Relaxed surfaces of Tl6WO12 (R-3)

Miller indices refer to the conventional cell with roughly a = 9.8 Å, c = 9.4 Å. A slab's termination, or an adsorbate's site, needn't be the most stable one. Unless it was free, the lattice is the bulk crystal's, which may come from another functional.

A (0001) slab (48 O, 24 Tl and 4 W atoms), relaxed in r2SCAN:
76
Lattice="9.7688 0 0 4.8844 8.46 0 0 0 26.282" pbc="T T F"
O 1.593 0.276 7.402
O 8.733 1.242 7.402
O 4.326 6.942 7.402
O 10.953 3.972 7.797
O 7.732 5.449 7.797
O 10.621 7.499 7.797
W 0 0 8.223
Tl 8.973 3.446 8.378
Tl 12.066 6.048 8.378
Tl 8.267 7.426 8.378
Tl 6.409 0.89 8.612
Tl 2.451 2.464 8.612
Tl 5.793 5.105 8.612
O 3.966 1.006 8.862
O 6.914 2.932 8.862
O 3.773 4.522 8.862
O 10.261 1.59 9.527
O 6.015 7.239 9.527
O 13.03 8.092 9.527
O 9.018 4.225 10.517
O 11.37 5.697 10.517
O 8.919 6.998 10.517
O 6.055 1.119 10.946
O 2.826 2.657 10.946
O 5.772 4.684 10.946
Tl 4.041 0.693 11.425
Tl 7.148 3.153 11.425
Tl 3.464 4.614 11.425
W 9.769 5.64 11.61
Tl 10.6 2.121 11.699
Tl 6.306 6.68 11.699
Tl 12.401 8.119 11.699
O 2.088 0.2 12.191
O 8.552 1.708 12.191
O 4.013 6.552 12.191
O 10.7 4.337 12.65
O 8.174 5.485 12.65
O 10.432 7.098 12.65
O 4.221 1.362 13.632
O 6.479 2.975 13.632
O 3.953 4.123 13.632
O 10.64 1.908 14.091
O 6.101 6.752 14.091
O 12.566 8.261 14.091
Tl 2.252 0.341 14.583
Tl 8.348 1.78 14.583
Tl 4.053 6.339 14.583
W 4.884 2.82 14.672
Tl 11.189 3.846 14.857
Tl 7.505 5.307 14.857
Tl 10.612 7.767 14.857
O 8.881 3.776 15.336
O 11.827 5.803 15.336
O 8.599 7.341 15.336
O 5.735 1.462 15.765
O 3.283 2.763 15.765
O 5.635 4.235 15.765
O 1.623 0.368 16.755
O 8.638 1.221 16.755
O 4.392 6.87 16.755
O 10.88 3.938 17.42
O 7.739 5.528 17.42
O 10.687 7.454 17.42
Tl 8.86 3.355 17.67
Tl 12.202 5.996 17.67
Tl 8.244 7.57 17.67
Tl 6.387 1.034 17.904
Tl 2.587 2.412 17.904
Tl 5.68 5.014 17.904
W 0 0 18.059
O 4.032 0.961 18.485
O 6.921 3.011 18.485
O 3.701 4.488 18.485
O 10.327 1.518 18.88
O 5.92 7.218 18.88
O 13.06 8.184 18.88

A (01-12) slab (36 O, 18 Tl and 3 W atoms), relaxed in r2SCAN:
57
Lattice="6.452 0 0 0 9.7688 0 0 0 27.8169" pbc="T T F"
O 3.743 3.754 7.353
Tl 3.675 5.592 8.238
O 1.243 5.909 8.306
Tl 2.954 2.463 8.726
O 0.568 3.274 8.811
O 3.658 7.545 8.846
Tl 1.784 8.206 9.547
O 2.019 0.884 9.642
W 0.79 4.867 9.7
O 6.276 8.937 9.723
O 5.409 5.366 9.752
O 2.646 4.39 10.112
Tl 0.01 1.48 10.279
O 4.431 2.026 10.501
Tl 5.202 7.502 10.902
O 1.041 6.462 10.956
O 0.236 3.689 11.392
O 3.123 8.594 11.443
Tl 4.439 4.035 11.634
Tl 3.045 0.847 12.03
O 0.697 0.803 12.298
O 4.217 6.116 12.262
Tl 2.235 7.137 12.829
O 2.938 2.805 12.878
O 6.004 8.164 12.976
Tl 0.975 3.477 13.508
O 4.693 0.729 13.623
O 5.316 4.036 13.85
W 0 0 13.908
O 1.136 5.732 13.967
O 1.759 9.04 14.194
Tl 5.477 6.292 14.309
O 0.448 1.605 14.841
O 3.514 6.964 14.939
Tl 4.217 2.632 14.988
O 5.755 8.966 15.519
O 2.235 3.653 15.555
Tl 3.407 8.922 15.787
Tl 2.013 5.734 16.183
O 3.329 1.175 16.373
O 6.216 6.08 16.425
Tl 1.25 2.266 16.915
O 5.411 3.307 16.861
O 2.021 7.742 17.316
Tl 6.442 8.289 17.538
O 3.806 5.378 17.705
O 0.176 0.832 18.094
O 1.043 4.402 18.065
W 5.662 4.902 18.116
O 4.433 8.885 18.175
Tl 4.668 1.563 18.27
O 2.794 2.224 18.971
O 5.884 6.495 19.006
Tl 3.498 7.306 19.091
O 5.209 3.859 19.51
Tl 2.777 4.177 19.579
O 2.709 6.015 20.464
